Relaxed structures from a DFT study of a free-standing (110) film of 16 cation layers cut from zinc blende (F-43m) AlN; indexed on a 4.4 × 4.4 × 4.4 Å cell, bare

They can include metastable forms, forms that only their symmetry keeps from distorting, and reference structures, such as a clean host or a free molecule. Many lattices were held, and may come from another functional. Learned potentials proposed many of the starting structures, and made any amorphous part.

A film (16 Al and 16 N atoms), relaxed in r2SCAN+rVV10:
32
Lattice="3.0847 0 0 0 4.3624 0 0 0 37.1" pbc="T T F"
N 1.546 3.315 6.997
Al 0.004 4.184 7.172
N 0.004 1.107 8.515
Al 1.546 2.182 8.475
Al 0.004 0 10.078
N 1.546 3.269 10.062
N 0.004 1.094 11.61
Al 1.546 2.185 11.605
Al 0.004 0.002 13.152
N 1.547 3.274 13.151
N 0.004 1.093 14.694
Al 1.547 2.184 14.693
Al 0.004 0.002 16.236
N 1.547 3.274 16.236
N 0.004 1.092 17.779
Al 1.547 2.183 17.779
Al 0.005 0.002 19.321
N 1.547 3.274 19.321
N 0.005 1.093 20.864
Al 1.547 2.183 20.863
Al 0.005 0.002 22.406
N 1.547 3.274 22.406
N 0.005 1.092 23.949
Al 1.547 2.183 23.947
Al 0.005 0.004 25.495
N 1.547 3.275 25.49
N 0.005 1.088 27.038
Al 1.547 2.181 27.022
Al 0.005 0 28.625
N 1.547 3.287 28.584
Al 1.547 2.002 29.928
N 0.005 1.133 30.103
